Relaxed surfaces of ZnV2O6 (Pbcn)

Miller indices refer to the conventional cell with roughly a = 13.5 Å, b = 5.6 Å, c = 4.8 Å. A slab's termination, or an adsorbate's site, needn't be the most stable one. Unless it was free, the lattice is the bulk crystal's, which may come from another functional.

A (100) slab with OH added as an adsorbate (1 H, 49 O, 16 V and 8 Zn atoms, net moment 1 μB), relaxed in r2SCAN with the first 38 atoms held:
74
Lattice="7.3531 0 0 1.1439 7.2636 0 0 0 28.0747" pbc="T T F"
Zn 4.941 5.675 6.928
Zn 3.538 1.616 7.045
O 3.861 7.184 7.004
O 2.121 2.798 7.058
O 6.664 6.357 7.061
O 7.032 3.692 7.176
O 5.351 1.648 7.325
O 4.427 3.981 7.315
O 0.261 0.635 7.371
O 2.11 5.354 7.378
V 5.929 3.309 8.219
V 2.582 3.945 8.167
V 2.528 7.054 8.196
V 5.87 0.18 8.251
O 3.835 2.658 9.308
O 3.609 5.541 9.339
O 8.257 6.462 9.344
O 4.555 0.127 9.379
O 1.814 0.974 9.447
O 6.696 1.986 9.375
O 6.059 4.643 9.449
O 1.385 3.817 9.479
V 3.654 1.527 10.6
V 0.609 2.069 10.604
V 7.933 5.177 10.621
V 4.812 5.602 10.561
O 6.649 6.02 11.446
O 4.237 7.068 11.429
O 2.372 2.371 11.483
O 7.332 3.488 11.473
O 4.961 1.718 11.631
O 0.225 0.836 11.653
O 4.451 4.405 11.665
O 1.857 5.363 11.663
Zn 5.79 0.25 12.779
Zn 5.811 3.382 12.796
Zn 2.662 3.855 12.814
Zn 2.73 7.04 12.761
O 6.656 1.923 13.933
O 4.04 2.793 13.898
O 3.52 5.544 13.916
O 8.23 6.476 13.909
O 4.248 0.15 14.099
O 1.855 1.219 14.113
O 6.093 4.873 14.124
O 1.203 3.785 14.191
V 3.649 1.575 14.965
V 0.57 2.034 15.032
V 4.794 5.734 14.966
V 7.805 5.392 15.11
O 2.358 2.714 15.969
O 7.019 3.479 16.14
O 1.787 5.369 16.144
O 6.621 6.285 16.13
O 4.874 1.637 16.219
O 4.489 4.468 16.193
O 3.955 7.122 16.162
O 0.322 0.853 16.263
V 5.721 3.42 17.308
V 2.805 3.931 17.332
V 2.697 7.034 17.422
V 5.674 0.332 17.501
O 3.924 3.028 18.141
O 3.199 5.582 18.178
O 6.303 1.973 18.265
O 1.417 3.729 18.256
O 8.173 6.698 18.308
O 6.06 4.577 18.398
O 4.489 0.02 18.475
O 1.819 0.923 18.587
Zn 0.614 2.238 19.244
Zn 7.759 5.105 19.23
O 7.698 3.67 20.575
H 6.878 3.629 21.075

A (100) slab with OH added as an adsorbate (1 H, 49 O, 16 V and 8 Zn atoms, net moment 1 μB), relaxed in r2SCAN with the first 38 atoms held:
74
Lattice="7.3531 0 0 1.1439 7.2636 0 0 0 28.0747" pbc="T T F"
Zn 4.941 5.675 6.928
Zn 3.538 1.616 7.045
O 3.861 7.184 7.004
O 2.121 2.798 7.058
O 6.664 6.357 7.061
O 7.032 3.692 7.176
O 5.351 1.648 7.325
O 4.427 3.981 7.315
O 0.261 0.635 7.371
O 2.11 5.354 7.378
V 5.929 3.309 8.219
V 2.582 3.945 8.167
V 2.528 7.054 8.196
V 5.87 0.18 8.251
O 3.835 2.658 9.308
O 3.609 5.541 9.339
O 8.257 6.462 9.344
O 4.555 0.127 9.379
O 1.814 0.974 9.447
O 6.696 1.986 9.375
O 6.059 4.643 9.449
O 1.385 3.817 9.479
V 3.654 1.527 10.6
V 0.609 2.069 10.604
V 7.933 5.177 10.621
V 4.812 5.602 10.561
O 6.649 6.02 11.446
O 4.237 7.068 11.429
O 2.372 2.371 11.483
O 7.332 3.488 11.473
O 4.961 1.718 11.631
O 0.225 0.836 11.653
O 4.451 4.405 11.665
O 1.857 5.363 11.663
Zn 5.79 0.25 12.779
Zn 5.811 3.382 12.796
Zn 2.662 3.855 12.814
Zn 2.73 7.04 12.761
O 6.658 1.902 13.945
O 4.045 2.836 13.901
O 3.546 5.592 13.935
O 8.262 6.467 13.901
O 4.264 0.175 14.123
O 1.166 3.815 14.127
O 6.092 4.875 14.08
O 1.893 1.222 14.173
V 4.868 5.708 14.942
V 3.637 1.612 14.953
V 7.945 5.255 15.01
V 0.534 2.101 15.061
O 2.432 2.672 16.091
O 7.061 3.493 16.123
O 6.624 6.274 16.101
O 4.911 1.655 16.198
O 4.506 4.5 16.207
O 1.821 5.387 16.185
O 3.917 7.18 16.168
O 0.321 0.891 16.273
V 5.639 0.31 17.35
V 2.831 3.898 17.295
V 5.746 3.428 17.357
V 2.552 7.044 17.6
O 6.334 1.995 18.244
O 4.005 3.095 18.166
O 3.258 5.674 18.216
O 4.437 0.044 18.327
O 1.51 3.806 18.346
O 8.165 6.731 18.326
O 6.115 4.614 18.4
O 1.774 0.95 18.715
Zn 0.597 2.329 19.279
Zn 7.774 5.148 19.274
O 7.657 3.73 20.625
H 6.812 3.691 21.082

A (100) slab with OH added as an adsorbate (1 H, 49 O, 16 V and 8 Zn atoms, net moment 1 μB), relaxed in r2SCAN with the first 38 atoms held:
74
Lattice="7.3531 0 0 1.1439 7.2636 0 0 0 28.0747" pbc="T T F"
Zn 4.941 5.675 6.928
Zn 3.538 1.616 7.045
O 3.861 7.184 7.004
O 2.121 2.798 7.058
O 6.664 6.357 7.061
O 7.032 3.692 7.176
O 5.351 1.648 7.325
O 4.427 3.981 7.315
O 0.261 0.635 7.371
O 2.11 5.354 7.378
V 5.929 3.309 8.219
V 2.582 3.945 8.167
V 2.528 7.054 8.196
V 5.87 0.18 8.251
O 3.835 2.658 9.308
O 3.609 5.541 9.339
O 8.257 6.462 9.344
O 4.555 0.127 9.379
O 1.814 0.974 9.447
O 6.696 1.986 9.375
O 6.059 4.643 9.449
O 1.385 3.817 9.479
V 3.654 1.527 10.6
V 0.609 2.069 10.604
V 7.933 5.177 10.621
V 4.812 5.602 10.561
O 6.649 6.02 11.446
O 4.237 7.068 11.429
O 2.372 2.371 11.483
O 7.332 3.488 11.473
O 4.961 1.718 11.631
O 0.225 0.836 11.653
O 4.451 4.405 11.665
O 1.857 5.363 11.663
Zn 5.79 0.25 12.779
Zn 5.811 3.382 12.796
Zn 2.662 3.855 12.814
Zn 2.73 7.04 12.761
O 6.637 1.912 13.932
O 4.02 2.806 13.934
O 3.55 5.547 13.91
O 8.294 6.484 13.899
O 4.274 0.157 14.091
O 1.866 1.271 14.105
O 1.166 3.818 14.142
O 6.099 4.881 14.108
V 0.595 2.156 14.935
V 4.851 5.76 14.919
V 3.671 1.581 15.017
V 7.961 5.319 15.058
O 6.72 6.28 16.096
O 4.035 7.139 16.093
O 4.943 1.64 16.185
O 2.482 2.698 16.161
O 7.101 3.547 16.167
O 1.888 5.395 16.168
O 0.434 1.03 16.301
O 4.553 4.494 16.254
V 5.76 0.327 17.379
V 5.806 3.539 17.373
V 2.951 3.931 17.361
V 2.849 6.987 17.423
O 6.32 2.022 18.23
Zn 0.823 2.206 18.158
O 4.074 3.086 18.22
O 3.381 5.619 18.219
O 8.351 6.805 18.182
O 5.786 7.248 18.423
O 2.109 0.9 18.52
O 1.591 3.892 18.502
O 6.273 4.625 18.479
Zn 7.949 5.33 19.298
O 7.711 5.601 21.111
H 6.777 5.716 21.335

A (100) slab (48 O, 16 V and 8 Zn atoms), relaxed in r2SCAN with the first 38 atoms held:
72
Lattice="7.3531 0 0 1.1439 7.2636 0 0 0 28.0747" pbc="T T F"
Zn 4.941 5.675 6.928
Zn 3.538 1.616 7.045
O 3.861 7.184 7.004
O 2.121 2.798 7.058
O 6.664 6.357 7.061
O 7.032 3.692 7.176
O 5.351 1.648 7.325
O 4.427 3.981 7.315
O 0.261 0.635 7.371
O 2.11 5.354 7.378
V 5.929 3.309 8.219
V 2.582 3.945 8.167
V 2.528 7.054 8.196
V 5.87 0.18 8.251
O 3.835 2.658 9.308
O 3.609 5.541 9.339
O 8.257 6.462 9.344
O 4.555 0.127 9.379
O 1.814 0.974 9.447
O 6.696 1.986 9.375
O 6.059 4.643 9.449
O 1.385 3.817 9.479
V 3.654 1.527 10.6
V 0.609 2.069 10.604
V 7.933 5.177 10.621
V 4.812 5.602 10.561
O 6.649 6.02 11.446
O 4.237 7.068 11.429
O 2.372 2.371 11.483
O 7.332 3.488 11.473
O 4.961 1.718 11.631
O 0.225 0.836 11.653
O 4.451 4.405 11.665
O 1.857 5.363 11.663
Zn 5.79 0.25 12.779
Zn 5.811 3.382 12.796
Zn 2.662 3.855 12.814
Zn 2.73 7.04 12.761
O 6.643 1.912 13.942
O 4.025 2.796 13.92
O 3.535 5.532 13.912
O 8.295 6.488 13.91
O 4.271 0.144 14.102
O 1.879 1.26 14.092
O 1.156 3.826 14.145
O 6.097 4.874 14.128
V 3.64 1.563 14.969
V 0.595 2.102 14.975
V 7.932 5.29 15.012
V 4.812 5.717 14.953
O 2.434 2.657 16.127
O 6.684 6.253 16.127
O 4.007 7.078 16.096
O 4.906 1.647 16.198
O 7.047 3.504 16.194
O 4.488 4.435 16.23
O 1.78 5.351 16.239
O 0.413 0.966 16.263
V 5.732 3.455 17.324
V 5.669 0.324 17.356
V 2.86 3.839 17.381
V 2.807 6.957 17.403
O 3.989 3 18.204
O 3.273 5.543 18.193
O 6.25 1.986 18.251
O 8.315 6.92 18.265
O 5.707 7.209 18.397
O 2.129 0.836 18.515
O 6.086 4.543 18.51
Zn 0.705 2.009 18.562
O 1.532 3.702 18.578
Zn 7.816 5.219 18.64

A (100) slab (48 O, 16 V and 8 Zn atoms), relaxed in HSE06+D4 with the first 38 atoms held:
72
Lattice="7.3531 0 0 1.1439 7.2636 0 0 0 28.0747" pbc="T T F"
Zn 4.941 5.675 6.928
Zn 3.538 1.616 7.045
O 3.861 7.184 7.004
O 2.121 2.798 7.058
O 6.664 6.357 7.061
O 7.032 3.692 7.176
O 5.351 1.648 7.325
O 4.427 3.981 7.315
O 0.261 0.635 7.371
O 2.11 5.354 7.378
V 5.929 3.309 8.219
V 2.582 3.945 8.167
V 2.528 7.054 8.196
V 5.87 0.18 8.251
O 3.835 2.658 9.308
O 3.609 5.541 9.339
O 8.257 6.462 9.344
O 4.555 0.127 9.379
O 1.814 0.974 9.447
O 6.696 1.986 9.375
O 6.059 4.643 9.449
O 1.385 3.817 9.479
V 3.654 1.527 10.6
V 0.609 2.069 10.604
V 7.933 5.177 10.621
V 4.812 5.602 10.561
O 6.649 6.02 11.446
O 4.237 7.068 11.429
O 2.372 2.371 11.483
O 7.332 3.488 11.473
O 4.961 1.718 11.631
O 0.225 0.836 11.653
O 4.451 4.405 11.665
O 1.857 5.363 11.663
Zn 5.79 0.25 12.779
Zn 5.811 3.382 12.796
Zn 2.662 3.855 12.814
Zn 2.73 7.04 12.761
O 6.665 1.912 13.943
O 4.029 2.771 13.923
O 3.558 5.523 13.919
O 8.301 6.478 13.905
O 4.258 0.143 14.092
O 1.881 1.277 14.08
O 1.146 3.834 14.146
O 6.087 4.892 14.127
V 0.615 2.119 14.936
V 4.822 5.73 14.928
V 3.652 1.557 14.958
V 7.944 5.307 15.006
O 2.471 2.673 16.1
O 6.71 6.269 16.097
O 4.014 7.082 16.067
O 0.445 1.027 16.239
O 4.907 1.64 16.157
O 7.047 3.526 16.171
O 4.506 4.445 16.216
O 1.795 5.373 16.179
V 5.691 0.336 17.312
V 5.757 3.471 17.283
V 2.915 3.839 17.326
V 2.826 6.951 17.373
O 3.287 5.558 18.145
O 6.254 2 18.184
O 4.001 3.012 18.168
O 8.332 6.926 18.182
O 5.754 7.218 18.346
Zn 0.736 2.039 18.404
O 2.138 0.817 18.467
O 1.569 3.727 18.488
O 6.11 4.539 18.458
Zn 7.842 5.231 18.616
